Relaxed structures: Sb(0001) on LiGaO2(010) (β-NaFeO2 structure)

The metal film is strained to fit the substrate, and the learned potential PET-MAD placed it. DFT then relaxed the substrate's upper half and the film's two nearest planes, with the rest of the film rigid.

The strained film alone (42 Sb atoms), relaxed in r2SCAN+rVV10:
42
Lattice="0 10.746 0 -9.9726 -5.373 0 0 0 34.0896" pbc="T T F"
Sb -6.822 -3.087 19.166
Sb -3.972 -0.019 19.157
Sb -8.243 0.752 19.166
Sb -1.132 3.052 19.169
Sb -5.397 3.815 19.166
Sb -9.671 4.589 19.163
Sb -2.547 6.889 19.165
Sb -4.467 -2.361 20.719
Sb -8.743 -1.593 20.723
Sb -1.622 0.706 20.72
Sb -5.89 1.476 20.723
Sb -3.046 4.543 20.722
Sb -7.322 5.315 20.726
Sb -0.195 7.619 20.721
Sb -9.306 -4.019 23.179
Sb -6.456 -0.949 23.179
Sb -3.607 2.122 23.179
Sb -7.881 2.889 23.179
Sb -0.758 5.192 23.179
Sb -5.032 5.96 23.179
Sb -2.183 9.03 23.179
Sb -6.931 -3.251 24.689
Sb -4.082 -0.181 24.689
Sb -8.356 0.587 24.689
Sb -1.233 2.889 24.689
Sb -5.507 3.657 24.689
Sb -9.781 4.424 24.689
Sb -2.657 6.727 24.689
Sb -8.831 -1.716 26.96
Sb -1.708 0.587 26.96
Sb -5.982 1.354 26.96
Sb -3.132 4.424 26.96
Sb -7.406 5.192 26.96
Sb -0.283 7.495 26.96
Sb -4.557 8.262 26.96
Sb -9.306 -4.019 28.471
Sb -6.456 -0.949 28.471
Sb -3.607 2.122 28.471
Sb -7.881 2.889 28.471
Sb -0.758 5.192 28.471
Sb -5.032 5.96 28.471
Sb -2.183 9.03 28.471

The substrate's slab alone (32 Ga, 32 Li and 64 O atoms), relaxed in r2SCAN+rVV10:
128
Lattice="0 10.746 0 -9.9726 -5.373 0 0 0 34.0896" pbc="T T F"
O -9.324 -0.385 5.5
O -4.338 -0.385 5.5
O -9.324 4.988 5.5
O -4.338 4.988 5.5
Li -7.501 -0.444 5.558
Li -2.515 -0.444 5.558
Li -7.501 4.929 5.558
Li -2.515 4.929 5.558
O -6.789 -2.264 5.654
O -6.789 3.109 5.654
O -1.803 3.11 5.654
O -1.803 8.482 5.654
Ga -5.042 -1.92 5.855
Ga -5.042 3.453 5.855
Ga -0.056 3.453 5.855
Ga -0.056 8.826 5.855
Li -9.912 -4.848 7.061
Ga -7.447 -3.137 7.132
O -9.296 -3.048 7.083
Li -9.912 0.525 7.061
Li -4.926 0.525 7.061
Ga -7.447 2.236 7.132
Ga -2.461 2.236 7.132
O -9.296 2.325 7.083
O -4.309 2.325 7.083
Li -4.926 5.898 7.061
Ga -2.461 7.609 7.132
O -4.309 7.698 7.083
O -6.891 0.49 7.204
O -1.905 0.49 7.204
O -6.891 5.863 7.204
O -1.905 5.863 7.204
O -6.894 -2.199 8.642
O -6.894 3.174 8.642
O -1.908 3.174 8.642
O -1.908 8.547 8.642
Ga -7.452 -0.442 8.702
Ga -2.466 -0.442 8.702
Ga -7.452 4.931 8.702
Ga -2.466 4.931 8.702
Li -9.921 -2.241 8.771
Li -4.935 -2.241 8.771
O -9.304 -0.371 8.779
O -4.317 -0.371 8.779
Li -9.921 3.132 8.771
Li -4.935 3.132 8.771
O -9.304 5.002 8.779
O -4.317 5.002 8.779
O -6.808 0.38 10.229
O -1.821 0.38 10.229
O -6.808 5.753 10.229
O -1.821 5.753 10.229
Ga -9.943 -4.926 10.305
Li -7.429 -3.125 10.294
Ga -9.943 0.447 10.305
Ga -4.957 0.447 10.305
Li -7.429 2.248 10.294
Li -2.443 2.248 10.294
Ga -4.957 5.82 10.305
Li -2.443 7.621 10.294
O -9.393 -3.17 10.372
O -9.393 2.203 10.372
O -4.407 2.203 10.372
O -4.407 7.576 10.372
O -9.393 -0.483 11.807
O -4.407 -0.483 11.807
O -9.393 4.89 11.807
O -4.407 4.89 11.807
Ga -9.943 -2.239 11.875
Ga -4.957 -2.239 11.875
Li -7.429 -0.439 11.886
Li -2.443 -0.439 11.886
Ga -9.943 3.134 11.875
Ga -4.957 3.134 11.875
Li -7.429 4.934 11.886
Li -2.443 4.934 11.886
O -6.808 -2.307 11.95
O -6.808 3.066 11.95
O -1.821 3.066 11.95
O -1.821 8.439 11.95
Li -9.921 -4.928 13.408
O -9.304 -3.058 13.4
Li -9.921 0.445 13.408
Li -4.935 0.445 13.408
O -9.304 2.315 13.4
O -4.318 2.315 13.4
Li -4.935 5.818 13.408
O -4.318 7.688 13.4
Ga -7.452 -3.129 13.478
O -6.895 0.487 13.537
O -1.908 0.487 13.537
Ga -7.452 2.244 13.478
Ga -2.466 2.244 13.478
O -6.895 5.86 13.537
O -1.908 5.86 13.537
Ga -2.466 7.617 13.478
O -6.892 -2.197 14.975
Ga -7.447 -0.45 15.047
Ga -2.461 -0.45 15.047
O -6.892 3.176 14.975
O -1.906 3.176 14.975
Ga -7.447 4.923 15.047
Ga -2.461 4.923 15.047
O -1.906 8.549 14.975
Li -9.912 -2.162 15.118
Li -4.926 -2.162 15.118
O -9.296 -0.361 15.095
O -4.31 -0.361 15.095
Li -9.912 3.211 15.118
Li -4.926 3.211 15.118
O -9.296 5.012 15.095
O -4.31 5.012 15.095
Ga -5.042 0.766 16.323
Ga -0.056 0.766 16.323
Ga -5.042 6.139 16.323
Ga -0.056 6.139 16.323
O -6.79 0.422 16.523
O -1.803 0.422 16.523
O -6.79 5.795 16.523
O -1.803 5.795 16.523
Li -7.502 -3.131 16.62
Li -7.502 2.242 16.62
Li -2.515 2.242 16.62
Li -2.515 7.615 16.62
O -9.326 -3.072 16.679
O -9.326 2.301 16.679
O -4.339 2.301 16.679
O -4.339 7.674 16.679

The strained film alone (42 Sb atoms), relaxed in r2SCAN+rVV10:
42
Lattice="0 10.746 0 -9.9726 -5.373 0 0 0 34.0896" pbc="T T F"
Sb -3.371 -0.307 18.358
Sb -7.645 0.46 18.358
Sb -0.521 2.763 18.358
Sb -4.795 3.531 18.358
Sb -9.069 4.298 18.358
Sb -1.946 6.601 18.358
Sb -6.22 7.368 18.358
Sb -8.142 -1.887 19.919
Sb -1.018 0.415 19.919
Sb -5.292 1.183 19.919
Sb -9.566 1.951 19.919
Sb -2.443 4.253 19.919
Sb -6.717 5.021 19.919
Sb -3.868 8.091 19.919
Sb -8.7 -4.309 22.499
Sb -5.85 -1.239 22.499
Sb -3.001 1.832 22.499
Sb -7.275 2.599 22.499
Sb -0.152 4.902 22.499
Sb -4.426 5.67 22.499
Sb -1.576 8.74 22.499
Sb -3.476 -0.471 24.01
Sb -7.75 0.297 24.01
Sb -0.627 2.599 24.01
Sb -4.901 3.367 24.01
Sb -9.175 4.135 24.01
Sb -2.051 6.437 24.01
Sb -6.325 7.205 24.01
Sb -8.225 -2.006 26.281
Sb -1.101 0.297 26.281
Sb -5.375 1.064 26.281
Sb -9.649 1.832 26.281
Sb -2.526 4.134 26.281
Sb -6.8 4.902 26.281
Sb -3.951 7.972 26.281
Sb -8.7 -4.309 27.791
Sb -5.85 -1.239 27.791
Sb -3.001 1.832 27.791
Sb -7.275 2.599 27.791
Sb -0.152 4.902 27.791
Sb -4.426 5.67 27.791
Sb -1.576 8.74 27.791
